Relaxed structures from a DFT study of Mg substituting for Si at the (110) twin boundary in MnP-type NiSi

They can include metastable forms and reference structures, such as a clean host or a free molecule. Learned potentials proposed many of the starting structures, and made any amorphous part.

A periodic cell (MgNi48Si47), relaxed in r2SCAN:
96
Lattice="10.2221 0 0 0 10.034 0 0 0 11.1379" pbc="T T T"
Si 0.918 4.175 0.438
Si 6.024 4.181 0.449
Si 0.919 7.531 0.439
Si 6.024 7.527 0.448
Si 6.049 0.836 0.47
Mg 0.922 0.837 0.654
Ni 2.526 5.852 1.047
Ni 7.612 5.853 1.04
Ni 7.62 2.53 1.058
Ni 2.59 2.641 1.061
Ni 2.59 9.068 1.061
Ni 7.62 9.176 1.058
Ni 5.093 2.515 1.727
Ni 5.083 5.854 1.729
Ni 10.189 5.853 1.723
Ni 5.092 9.192 1.726
Ni 10.092 2.7 1.796
Ni 10.093 9.008 1.796
Si 3.442 0.838 2.229
Si 8.619 0.836 2.28
Si 3.499 4.218 2.355
Si 8.533 4.237 2.359
Si 3.498 7.489 2.354
Si 8.533 7.47 2.359
Si 1.624 2.534 3.202
Si 1.624 9.173 3.201
Si 6.755 9.211 3.249
Si 6.755 2.496 3.25
Si 1.654 5.854 3.255
Si 6.738 5.854 3.27
Ni 0.053 0.837 3.797
Ni 5.122 0.836 3.809
Ni 0.032 4.232 3.866
Ni 5.161 4.179 3.854
Ni 0.032 7.476 3.865
Ni 5.16 7.529 3.854
Ni 2.579 0.836 4.473
Ni 7.721 0.836 4.502
Ni 2.597 4.172 4.526
Ni 7.696 4.175 4.534
Ni 2.597 7.536 4.525
Ni 7.696 7.534 4.534
Si 4.187 2.495 5.096
Si 9.32 2.514 5.085
Si 4.194 5.854 5.112
Si 9.294 5.854 5.145
Si 4.187 9.213 5.097
Si 9.321 9.194 5.085
Si 0.915 0.837 6.012
Si 6.024 0.836 6.004
Si 0.915 4.189 6.04
Si 6.019 4.178 6.048
Si 0.914 7.519 6.039
Si 6.018 7.529 6.048
Ni 2.512 2.502 6.618
Ni 7.631 2.501 6.606
Ni 2.519 5.854 6.623
Ni 7.613 5.855 6.63
Ni 2.512 9.206 6.619
Ni 7.631 9.204 6.606
Ni 5.073 2.498 7.293
Ni 10.188 2.51 7.287
Ni 5.067 5.854 7.306
Ni 10.181 5.854 7.314
Ni 5.072 9.21 7.293
Ni 10.188 9.198 7.287
Si 3.478 0.837 7.881
Si 8.584 0.837 7.872
Si 3.466 4.171 7.883
Si 8.58 4.177 7.878
Si 3.466 7.537 7.883
Si 8.58 7.532 7.88
Si 1.621 2.481 8.845
Si 6.762 2.504 8.805
Si 1.653 5.853 8.811
Si 6.753 5.854 8.818
Si 1.621 9.227 8.847
Si 6.762 9.203 8.805
Ni 0.008 0.837 9.376
Ni 5.179 0.836 9.399
Ni 0.04 4.2 9.386
Ni 5.157 4.177 9.391
Ni 0.041 7.508 9.386
Ni 5.157 7.53 9.391
Ni 2.667 0.838 10.038
Ni 7.718 0.837 10.082
Ni 2.605 4.183 10.069
Ni 7.71 4.175 10.075
Ni 2.604 7.524 10.07
Ni 7.71 7.533 10.076
Si 4.213 2.507 10.663
Si 9.316 2.529 10.678
Si 4.209 5.854 10.661
Si 9.304 5.854 10.668
Si 4.212 9.201 10.662
Si 9.316 9.18 10.678

A periodic cell (MgNi72Si71), relaxed in r2SCAN with the first 24 atoms held:
144
Lattice="5.5689 6.1081 0 -5.5689 6.1081 0 0 0 25.0817" pbc="T T T"
Ni -0.311 5.533 0.007
Ni -0.311 11.641 0.007
Si -0.963 3.313 0.412
Si -0.963 9.421 0.412
Si -1.763 7.01 0.972
Si 3.806 7.011 0.972
Ni 0.387 1.621 1.335
Ni -2.457 4.832 1.305
Ni 3.112 4.832 1.305
Ni 0.387 7.729 1.335
Si -4.619 5.471 1.932
Si 0.95 5.47 1.932
Si -1.834 2.417 23.15
Si -1.834 8.524 23.15
Ni -2.398 4.675 23.747
Ni 3.171 4.675 23.747
Ni 0.327 1.778 23.777
Ni 0.327 7.886 23.777
Si 1.022 3.957 24.109
Si 1.022 10.065 24.109
Si -3.747 6.367 24.67
Si 1.822 6.367 24.67
Ni -3.096 8.587 25.075
Ni 2.473 8.587 25.075
Si 1.889 3.083 2.236
Si 1.891 9.191 2.238
Ni -0.349 3.764 2.729
Ni -0.344 9.868 2.733
Ni -3.113 6.902 2.863
Ni 2.457 6.901 2.868
Si -0.904 1.538 3.274
Si -0.906 7.642 3.272
Si -1.854 5.169 3.637
Si 3.723 5.168 3.626
Ni -2.441 2.944 4.198
Ni -5.224 5.928 4.161
Ni 0.343 5.926 4.163
Ni -2.441 9.051 4.194
Si 0.94 3.661 4.642
Si 0.944 9.778 4.652
Si -3.713 7.347 5.092
Si 1.86 7.346 5.098
Ni -0.341 1.963 5.538
Ni -0.339 8.081 5.528
Ni -3.126 5.09 5.582
Ni 2.447 5.089 5.556
Si -0.934 5.814 6.072
Si 4.647 5.803 6.072
Si -1.865 3.366 6.461
Si -1.856 9.484 6.459
Ni 0.324 4.082 6.929
Ni -2.446 7.216 7.002
Ni 3.131 7.201 7.016
Ni 0.343 10.196 6.954
Si 0.93 7.951 7.448
Si 0.928 1.846 7.462
Si 1.792 5.513 7.809
Si -3.734 5.517 7.881
Ni 5.236 6.248 8.339
Ni -0.353 6.25 8.334
Ni 2.446 3.26 8.363
Ni 2.456 9.365 8.374
Si -0.911 4.026 8.908
Si -0.917 10.134 8.915
Si -1.877 7.667 9.259
Si 3.728 7.667 9.29
Ni 3.098 5.459 9.607
Ni 0.365 2.319 9.701
Ni 0.318 8.395 9.662
Ni -2.43 5.445 9.771
Si -4.71 6.092 10.333
Si 0.938 6.116 10.29
Si 1.934 3.758 10.633
Si 1.88 9.858 10.582
Ni 2.351 7.702 11.136
Ni -0.287 4.344 11.238
Ni -3.148 7.53 11.188
Ni -0.21 10.332 11.269
Si -1.013 2.172 11.594
Si -1.015 8.237 11.588
Si -1.812 5.84 12.113
Mg 3.678 5.833 12.052
Ni -2.46 3.648 12.549
Ni 0.343 6.658 12.534
Ni 0.387 0.626 12.561
Ni 3.057 3.495 12.608
Si 0.949 2.782 12.988
Si 0.974 8.892 12.952
Si 1.717 5.146 13.535
Si -3.807 5.209 13.507
Ni -0.408 4.473 13.895
Ni -3.075 7.37 13.875
Ni 2.429 7.407 13.905
Ni -0.358 10.572 13.886
Si 4.644 6.749 14.441
Si -0.914 6.736 14.473
Si -1.903 3.02 14.8
Si -1.861 9.124 14.805
Ni 0.338 2.343 15.307
Ni 0.352 8.453 15.303
Ni -2.445 5.324 15.405
Ni 3.122 5.316 15.355
Si 0.899 4.576 15.828
Si 0.911 10.689 15.815
Si 1.865 7.04 16.192
Si -3.709 7.05 16.185
Ni 2.441 3.172 16.744
Ni -0.338 6.301 16.721
Ni 5.226 6.3 16.701
Ni 2.435 9.28 16.754
Si -0.95 2.445 17.21
Si -0.944 8.555 17.21
Si -1.858 4.881 17.633
Si 3.709 4.888 17.613
Ni 0.34 4.146 18.082
Ni -2.446 7.134 18.138
Ni 3.123 7.136 18.143
Ni 0.34 10.257 18.078
Si -4.646 6.418 18.615
Si 0.928 6.419 18.623
Si 1.859 2.746 19.011
Si 1.856 8.857 19.014
Ni -0.337 2.029 19.505
Ni -3.127 5.017 19.549
Ni 2.446 5.015 19.544
Ni -0.338 8.136 19.505
Si -0.928 4.287 19.992
Si -0.927 10.396 19.988
Si -1.844 6.717 20.434
Si 3.726 6.715 20.436
Ni -2.44 2.868 20.919
Ni -5.226 5.996 20.884
Ni 0.344 5.995 20.885
Ni -2.439 8.976 20.917
Si 0.933 2.113 21.448
Si 0.932 8.221 21.449
Si -3.691 4.589 21.809
Si 1.881 4.588 21.808
Ni -0.328 3.846 22.218
Ni -0.329 9.954 22.218
Ni -3.132 6.815 22.35
Ni 2.437 6.815 22.351
Si -0.895 6.136 22.844
Si 4.674 6.136 22.844

A periodic cell (MgNi72Si71), relaxed in r2SCAN with the first 24 atoms held:
144
Lattice="5.5689 6.1081 0 -5.5689 6.1081 0 0 0 25.0817" pbc="T T T"
Ni -0.311 5.533 0.007
Ni -0.311 11.641 0.007
Si -0.963 3.313 0.412
Si -0.963 9.421 0.412
Si -1.763 7.01 0.972
Si 3.806 7.011 0.972
Ni 0.387 1.621 1.335
Ni -2.457 4.832 1.305
Ni 3.112 4.832 1.305
Ni 0.387 7.729 1.335
Si -4.619 5.471 1.932
Si 0.95 5.47 1.932
Si -1.834 2.417 23.15
Si -1.834 8.524 23.15
Ni -2.398 4.675 23.747
Ni 3.171 4.675 23.747
Ni 0.327 1.778 23.777
Ni 0.327 7.886 23.777
Si 1.022 3.957 24.109
Si 1.022 10.065 24.109
Si -3.747 6.367 24.67
Si 1.822 6.367 24.67
Ni -3.096 8.587 25.075
Ni 2.473 8.587 25.075
Si 1.888 3.086 2.241
Si 1.885 9.193 2.24
Ni -0.348 3.763 2.729
Ni -0.348 9.873 2.734
Ni -3.116 6.909 2.855
Ni 2.456 6.904 2.86
Si -0.908 1.54 3.271
Si -0.907 7.656 3.276
Si -1.859 5.171 3.619
Si 3.719 5.173 3.634
Ni 0.349 5.939 4.14
Ni -2.445 2.95 4.194
Ni -5.23 5.926 4.158
Ni -2.44 9.056 4.204
Si 0.944 3.682 4.647
Si 0.931 9.772 4.658
Si -3.737 7.358 5.074
Si 1.859 7.354 5.088
Ni -0.349 1.984 5.525
Ni -3.137 5.094 5.568
Ni 2.454 5.101 5.575
Ni -0.336 8.073 5.559
Si -0.964 5.8 5.992
Si 4.659 5.817 6.082
Si -1.857 3.389 6.464
Si -1.857 9.498 6.47
Ni 0.335 4.103 6.926
Ni -2.471 7.241 6.957
Ni 3.151 7.235 6.984
Ni 0.352 10.207 6.973
Si 0.923 1.861 7.447
Si 0.972 7.952 7.463
Si -3.704 5.537 7.885
Si 1.841 5.534 7.861
Ni -0.402 6.28 8.126
Ni 5.238 6.265 8.347
Ni 2.439 3.269 8.383
Ni 2.474 9.393 8.384
Si -0.888 4.027 8.905
Si -0.954 10.176 8.884
Si -1.831 7.656 9.233
Si 3.647 7.626 9.29
Ni 0.339 8.529 9.61
Ni 0.323 2.262 9.691
Ni -2.37 5.437 9.805
Ni 3.13 5.406 9.8
Si -4.636 6.098 10.301
Mg 0.666 6.117 10.297
Si 1.854 3.682 10.624
Si 1.889 9.828 10.628
Ni -3.111 7.538 11.21
Ni -0.291 10.463 11.244
Ni 2.418 7.586 11.277
Ni -0.317 4.147 11.357
Si -0.941 8.263 11.539
Si -1.031 2.072 11.601
Si -1.743 5.818 12.127
Si 3.727 5.819 12.092
Ni 3.127 3.602 12.544
Ni 0.322 0.538 12.552
Ni -2.46 3.615 12.586
Ni 0.313 6.748 12.711
Si 0.971 2.781 12.949
Si 0.993 8.925 12.966
Si -3.785 5.203 13.517
Si 1.778 5.202 13.498
Ni -0.375 4.496 13.896
Ni -3.13 7.383 13.874
Ni 2.483 7.383 13.889
Ni -0.377 10.596 13.892
Si -0.999 6.747 14.529
Si 4.637 6.745 14.474
Si -1.871 3.026 14.807
Si -1.897 9.142 14.792
Ni 0.353 2.354 15.293
Ni 0.342 8.438 15.262
Ni -2.468 5.308 15.435
Ni 3.12 5.321 15.411
Si 0.916 4.582 15.824
Si 0.897 10.668 15.825
Si 1.85 7.046 16.189
Si -3.722 7.051 16.197
Ni -0.346 6.292 16.733
Ni 5.227 6.292 16.714
Ni 2.442 3.172 16.754
Ni 2.44 9.271 16.752
Si -0.938 2.438 17.207
Si -0.937 8.55 17.195
Si 3.716 4.875 17.638
Si -1.857 4.869 17.651
Ni 0.341 4.141 18.084
Ni -2.447 7.133 18.137
Ni 3.123 7.131 18.133
Ni 0.342 10.251 18.087
Si -4.645 6.413 18.625
Si 0.929 6.413 18.628
Si 1.859 2.743 19.015
Si 1.861 8.852 19.014
Ni -0.337 2.026 19.507
Ni -0.336 8.132 19.5
Ni -3.126 5.015 19.558
Ni 2.446 5.013 19.551
Si -0.925 4.285 19.999
Si -0.925 10.393 19.996
Si -1.841 6.716 20.435
Si 3.726 6.716 20.434
Ni -2.44 2.866 20.922
Ni -5.225 5.995 20.889
Ni 0.345 5.996 20.89
Ni -2.439 8.974 20.918
Si 0.933 2.112 21.45
Si 0.932 8.221 21.448
Si -3.691 4.586 21.813
Si 1.881 4.587 21.809
Ni -0.328 3.845 22.222
Ni -0.329 9.953 22.221
Ni -3.131 6.814 22.35
Ni 2.438 6.815 22.351
Si -0.896 6.137 22.846
Si 4.674 6.137 22.846

A periodic cell (MgNi72Si71), relaxed in r2SCAN with the first 24 atoms held:
144
Lattice="5.5689 6.1081 0 -5.5689 6.1081 0 0 0 25.0817" pbc="T T T"
Ni -0.311 5.533 0.007
Ni -0.311 11.641 0.007
Si -0.963 3.313 0.412
Si -0.963 9.421 0.412
Si -1.763 7.01 0.972
Si 3.806 7.011 0.972
Ni 0.387 1.621 1.335
Ni -2.457 4.832 1.305
Ni 3.112 4.832 1.305
Ni 0.387 7.729 1.335
Si -4.619 5.471 1.932
Si 0.95 5.47 1.932
Si -1.834 2.417 23.15
Si -1.834 8.524 23.15
Ni -2.398 4.675 23.747
Ni 3.171 4.675 23.747
Ni 0.327 1.778 23.777
Ni 0.327 7.886 23.777
Si 1.022 3.957 24.109
Si 1.022 10.065 24.109
Si -3.747 6.367 24.67
Si 1.822 6.367 24.67
Ni -3.096 8.587 25.075
Ni 2.473 8.587 25.075
Si 1.883 3.088 2.231
Si 1.887 9.194 2.239
Ni -0.352 3.769 2.729
Ni -0.349 9.876 2.734
Ni -3.116 6.908 2.856
Ni 2.453 6.908 2.865
Si -0.913 1.546 3.271
Si -0.907 7.648 3.267
Si -1.852 5.179 3.633
Si 3.713 5.178 3.635
Ni -2.442 2.957 4.197
Ni -5.231 5.939 4.157
Ni 0.345 5.937 4.164
Ni -2.442 9.062 4.18
Si 0.94 3.678 4.642
Si 0.947 9.793 4.647
Si -3.724 7.363 5.077
Si 1.862 7.358 5.101
Ni -0.353 1.984 5.527
Ni -0.332 8.093 5.517
Ni -3.125 5.107 5.574
Ni 2.438 5.104 5.579
Si -0.936 5.832 6.064
Si 4.635 5.832 6.069
Si -1.826 9.507 6.415
Si -1.863 3.389 6.463
Ni 0.318 4.117 6.935
Ni 0.343 10.229 6.946
Ni -2.447 7.24 6.964
Ni 3.111 7.221 7.03
Si 0.931 1.871 7.433
Si 0.916 7.991 7.458
Si 1.781 5.537 7.886
Si -3.723 5.555 7.867
Ni 2.444 3.306 8.229
Ni -0.403 6.319 8.324
Ni 5.249 6.287 8.305
Ni 2.435 9.422 8.362
Si -0.87 4.077 8.946
Si -0.992 10.182 8.878
Si 3.734 7.78 9.241
Si -1.997 7.701 9.277
Ni 0.325 2.276 9.679
Ni 3.175 5.659 9.655
Ni 0.268 8.432 9.681
Ni -2.468 5.432 9.79
Si -4.708 6.099 10.286
Si 0.874 6.155 10.253
Mg 2.075 3.78 10.634
Si 1.812 9.832 10.608
Ni -0.349 4.383 11.237
Ni 2.401 7.596 11.19
Ni -0.388 10.448 11.218
Ni -3.186 7.464 11.284
Si -0.991 2.185 11.574
Si -1.062 8.266 11.6
Si -1.823 5.827 12.138
Si 3.694 5.841 12.081
Ni 0.281 0.539 12.545
Ni -2.485 3.616 12.539
Ni 0.313 6.673 12.524
Ni 3.175 3.601 12.768
Si 1.004 2.745 12.948
Si 0.962 8.875 12.961
Si -3.805 5.192 13.518
Si 1.73 5.172 13.475
Ni 2.452 7.35 13.838
Ni -0.397 4.446 13.865
Ni -3.079 7.35 13.877
Ni -0.336 10.559 13.921
Si -0.904 6.704 14.48
Si 4.613 6.715 14.459
Si -1.898 2.991 14.778
Si -1.837 9.076 14.869
Ni 0.343 2.311 15.27
Ni 0.375 8.421 15.306
Ni -2.437 5.294 15.405
Ni 3.111 5.258 15.356
Si 0.902 4.54 15.807
Si 0.934 10.659 15.834
Si -3.707 7.026 16.179
Si 1.88 7.001 16.179
Ni -0.329 6.266 16.718
Ni 5.23 6.268 16.698
Ni 2.455 9.245 16.749
Ni 2.44 3.144 16.765
Si -0.93 2.417 17.195
Si -0.929 8.523 17.221
Si -1.851 4.853 17.635
Si 3.712 4.862 17.618
Ni 0.345 4.123 18.08
Ni -2.445 7.108 18.134
Ni 3.132 7.113 18.134
Ni 0.348 10.233 18.084
Si -4.646 6.396 18.615
Si 0.934 6.398 18.619
Si 1.863 2.723 19.017
Si 1.869 8.836 19.012
Ni -0.333 2.013 19.501
Ni -3.121 5.001 19.55
Ni 2.451 4.997 19.543
Ni -0.33 8.119 19.505
Si -0.92 4.274 19.992
Si -0.921 10.381 19.993
Si -1.842 6.704 20.433
Si 3.727 6.704 20.432
Ni -2.436 2.858 20.919
Ni -5.223 5.986 20.884
Ni 0.348 5.986 20.883
Ni -2.436 8.965 20.921
Si 0.933 2.105 21.448
Si 0.934 8.214 21.45
Si -3.686 4.581 21.809
Si 1.885 4.581 21.808
Ni -0.325 3.841 22.22
Ni -0.326 9.949 22.22
Ni -3.129 6.81 22.351
Ni 2.441 6.81 22.35
Si -0.892 6.133 22.843
Si 4.676 6.134 22.843

A periodic cell (MgNi72Si71), relaxed in r2SCAN with the first 24 atoms held:
144
Lattice="5.5689 6.1081 0 -5.5689 6.1081 0 0 0 25.0817" pbc="T T T"
Ni -0.311 5.533 0.007
Ni -0.311 11.641 0.007
Si -0.963 3.313 0.412
Si -0.963 9.421 0.412
Si -1.763 7.01 0.972
Si 3.806 7.011 0.972
Ni 0.387 1.621 1.335
Ni -2.457 4.832 1.305
Ni 3.112 4.832 1.305
Ni 0.387 7.729 1.335
Si -4.619 5.471 1.932
Si 0.95 5.47 1.932
Si -1.834 2.417 23.15
Si -1.834 8.524 23.15
Ni -2.398 4.675 23.747
Ni 3.171 4.675 23.747
Ni 0.327 1.778 23.777
Ni 0.327 7.886 23.777
Si 1.022 3.957 24.109
Si 1.022 10.065 24.109
Si -3.747 6.367 24.67
Si 1.822 6.367 24.67
Ni -3.096 8.587 25.075
Ni 2.473 8.587 25.075
Si 1.892 3.085 2.241
Si 1.885 9.194 2.238
Ni -0.345 3.765 2.727
Ni -0.351 9.874 2.737
Ni -3.114 6.907 2.846
Ni 2.454 6.907 2.86
Si -0.914 1.543 3.272
Si -0.903 7.644 3.269
Si -1.846 5.177 3.625
Si 3.709 5.174 3.647
Ni -2.442 2.953 4.194
Ni -5.238 5.929 4.151
Ni 0.356 5.928 4.16
Ni -2.435 9.056 4.203
Si 0.948 3.68 4.647
Si 0.948 9.79 4.645
Si -3.756 7.36 5.041
Si 1.859 7.351 5.092
Ni -0.349 1.986 5.532
Ni -3.123 5.102 5.547
Ni -0.324 8.098 5.517
Ni 2.461 5.09 5.609
Si -0.932 5.828 6.053
Si 4.66 5.834 6.088
Si -1.865 3.399 6.455
Si -1.808 9.496 6.482
Ni -2.448 7.253 6.838
Ni 0.315 4.122 6.905
Ni 3.135 7.245 6.991
Ni 0.387 10.252 6.953
Si 0.979 1.876 7.438
Si 0.889 7.979 7.474
Si -3.61 5.546 7.895
Si 1.815 5.604 7.866
Ni 2.38 3.463 8.261
Ni -0.321 6.21 8.308
Ni 5.281 6.25 8.351
Ni 2.464 9.352 8.371
Si -0.888 4 8.891
Si -0.925 10.139 8.883
Si 3.716 7.639 9.263
Mg -2.131 7.651 9.254
Ni 0.383 2.26 9.681
Ni 0.326 8.393 9.695
Ni 3.122 5.435 9.799
Ni -2.425 5.275 9.883
Si -4.615 6.09 10.331
Si 0.849 6.108 10.297
Si 1.879 3.678 10.599
Si 1.816 9.764 10.616
Ni -0.292 4.304 11.239
Ni 2.404 7.529 11.216
Ni -0.333 10.436 11.224
Ni -3.234 7.54 11.449
Si -1.01 2.138 11.573
Si -1.027 8.247 11.583
Si -1.784 5.844 12.097
Si 3.741 5.839 12.115
Ni -2.46 3.638 12.527
Ni 0.279 0.552 12.589
Ni 3.106 3.642 12.562
Ni 0.32 6.689 12.585
Si 0.964 8.912 12.95
Si 0.962 2.795 12.977
Si -3.784 5.227 13.507
Si 1.773 5.213 13.528
Ni -0.383 4.499 13.884
Ni 2.447 7.399 13.873
Ni -0.374 10.6 13.884
Ni -3.141 7.409 13.962
Si -0.962 6.755 14.49
Si 4.606 6.761 14.493
Si -1.893 3.042 14.786
Si -1.879 9.156 14.805
Ni 0.334 2.365 15.301
Ni 0.345 8.469 15.279
Ni -2.463 5.324 15.423
Ni 3.11 5.33 15.426
Si 0.9 4.589 15.827
Si 0.898 10.694 15.823
Si -3.736 7.055 16.216
Si 1.843 7.063 16.191
Ni -0.35 6.305 16.722
Ni 5.217 6.303 16.724
Ni 2.435 9.291 16.748
Ni 2.437 3.18 16.755
Si -0.951 2.453 17.209
Si -0.941 8.56 17.204
Si -1.861 4.884 17.645
Si 3.71 4.882 17.647
Ni 0.337 4.15 18.087
Ni -2.449 7.143 18.138
Ni 3.116 7.141 18.134
Ni 0.338 10.26 18.088
Si -4.649 6.422 18.63
Si 0.921 6.422 18.625
Si 1.856 2.752 19.017
Si 1.857 8.861 19.013
Ni -0.34 2.035 19.509
Ni -0.34 8.142 19.506
Ni -3.129 5.022 19.557
Ni 2.44 5.021 19.555
Si -0.931 4.293 19.997
Si -0.93 10.399 19.999
Si -1.844 6.722 20.436
Si 3.724 6.722 20.435
Ni -2.442 2.871 20.921
Ni -5.228 5.999 20.89
Ni 0.342 6 20.888
Ni -2.442 8.979 20.922
Si 0.932 8.225 21.449
Si 0.932 2.116 21.452
Si -3.692 4.59 21.812
Si 1.877 4.59 21.812
Ni -0.331 3.848 22.22
Ni -0.33 9.956 22.223
Ni -3.133 6.816 22.352
Ni 2.435 6.817 22.351
Si -0.897 6.138 22.846
Si 4.671 6.138 22.847

A periodic cell (MgNi72Si71), relaxed in r2SCAN with the first 24 atoms held:
144
Lattice="5.5689 6.1081 0 -5.5689 6.1081 0 0 0 25.0817" pbc="T T T"
Ni -0.311 5.533 0.007
Ni -0.311 11.641 0.007
Si -0.963 3.313 0.412
Si -0.963 9.421 0.412
Si -1.763 7.01 0.972
Si 3.806 7.011 0.972
Ni 0.387 1.621 1.335
Ni -2.457 4.832 1.305
Ni 3.112 4.832 1.305
Ni 0.387 7.729 1.335
Si -4.619 5.471 1.932
Si 0.95 5.47 1.932
Si -1.834 2.417 23.15
Si -1.834 8.524 23.15
Ni -2.398 4.675 23.747
Ni 3.171 4.675 23.747
Ni 0.327 1.778 23.777
Ni 0.327 7.886 23.777
Si 1.022 3.957 24.109
Si 1.022 10.065 24.109
Si -3.747 6.367 24.67
Si 1.822 6.367 24.67
Ni -3.096 8.587 25.075
Ni 2.473 8.587 25.075
Si 1.885 3.087 2.237
Si 1.885 9.194 2.238
Ni -0.35 3.767 2.733
Ni -0.35 9.874 2.736
Ni -3.115 6.906 2.861
Ni 2.453 6.906 2.861
Si -0.91 1.543 3.27
Si -0.909 7.648 3.269
Si -1.855 5.175 3.637
Si 3.715 5.176 3.637
Ni -2.445 2.953 4.195
Ni -5.228 5.934 4.159
Ni 0.34 5.93 4.164
Ni -2.444 9.06 4.193
Si 0.939 3.676 4.65
Si 0.938 9.789 4.657
Si -3.719 7.355 5.086
Si 1.855 7.351 5.082
Ni -0.347 1.975 5.526
Ni -0.347 8.089 5.522
Ni -3.128 5.098 5.58
Ni 2.445 5.094 5.582
Si -0.932 5.822 6.077
Si 4.645 5.807 6.071
Si -1.855 3.385 6.458
Si -1.86 9.489 6.462
Ni 0.332 4.107 6.947
Ni -2.454 7.221 6.998
Ni 3.127 7.216 6.991
Ni 0.328 10.196 6.973
Si 0.916 1.845 7.441
Si 0.944 7.949 7.415
Si -3.73 5.521 7.884
Si 1.829 5.532 7.888
Ni 2.413 3.288 8.343
Ni 5.207 6.247 8.328
Ni -0.35 6.257 8.34
Ni 2.452 9.388 8.362
Si -0.936 4.037 8.9
Si -0.963 10.12 8.932
Si -1.919 7.663 9.249
Si 3.674 7.664 9.258
Ni 0.356 8.408 9.56
Ni 0.319 2.307 9.656
Ni -2.447 5.425 9.817
Ni 3.102 5.444 9.807
Si -4.681 6.119 10.258
Si 0.867 6.114 10.317
Si 1.884 3.676 10.623
Si 1.783 9.82 10.606
Ni -0.305 4.325 11.239
Ni -3.256 7.529 11.191
Ni 2.378 7.57 11.214
Ni -0.35 10.59 11.167
Si -1.01 2.154 11.552
Mg -1.005 8.285 11.641
Si -1.806 5.846 12.136
Si 3.707 5.876 12.157
Ni 0.296 0.562 12.549
Ni -2.451 3.641 12.51
Ni 3.033 3.717 12.599
Ni 0.384 6.591 12.607
Si 0.974 2.775 12.945
Si 1.064 8.849 12.995
Si -3.809 5.188 13.485
Si 1.748 5.178 13.595
Ni -3.088 7.359 13.808
Ni -0.361 10.529 13.823
Ni -0.39 4.445 13.898
Ni 2.504 7.336 13.888
Si -0.932 6.724 14.455
Si 4.655 6.701 14.487
Si -1.882 2.999 14.786
Si -1.883 9.106 14.76
Ni 0.358 2.322 15.276
Ni 0.361 8.426 15.289
Ni -2.451 5.303 15.388
Ni 3.135 5.283 15.423
Si 0.897 4.542 15.845
Si 0.908 10.662 15.793
Si -3.7 7.032 16.165
Si 1.865 7.019 16.193
Ni 2.455 3.146 16.742
Ni -0.34 6.281 16.713
Ni 5.239 6.275 16.712
Ni 2.448 9.261 16.739
Si -0.932 2.425 17.199
Si -0.934 8.536 17.192
Si -1.855 4.861 17.626
Si 3.722 4.858 17.64
Ni 0.345 4.13 18.089
Ni -2.441 7.117 18.122
Ni 3.13 7.117 18.134
Ni 0.35 10.237 18.07
Si -4.638 6.405 18.617
Si 0.93 6.401 18.622
Si 1.87 2.731 19.008
Si 1.868 8.842 19.006
Ni -0.331 2.017 19.502
Ni -3.12 5.006 19.545
Ni -0.33 8.125 19.497
Ni 2.451 5.005 19.553
Si -0.924 4.279 19.993
Si -0.915 10.384 19.989
Si -1.841 6.711 20.427
Si 3.731 6.708 20.433
Ni -2.437 2.86 20.917
Ni -5.221 5.99 20.884
Ni 0.347 5.989 20.886
Ni -2.434 8.968 20.917
Si 0.936 2.108 21.446
Si 0.934 8.216 21.445
Si -3.685 4.583 21.807
Si 1.884 4.582 21.81
Ni -0.326 3.841 22.218
Ni -0.325 9.95 22.218
Ni -3.128 6.811 22.349
Ni 2.44 6.812 22.349
Si -0.893 6.134 22.843
Si 4.677 6.135 22.844
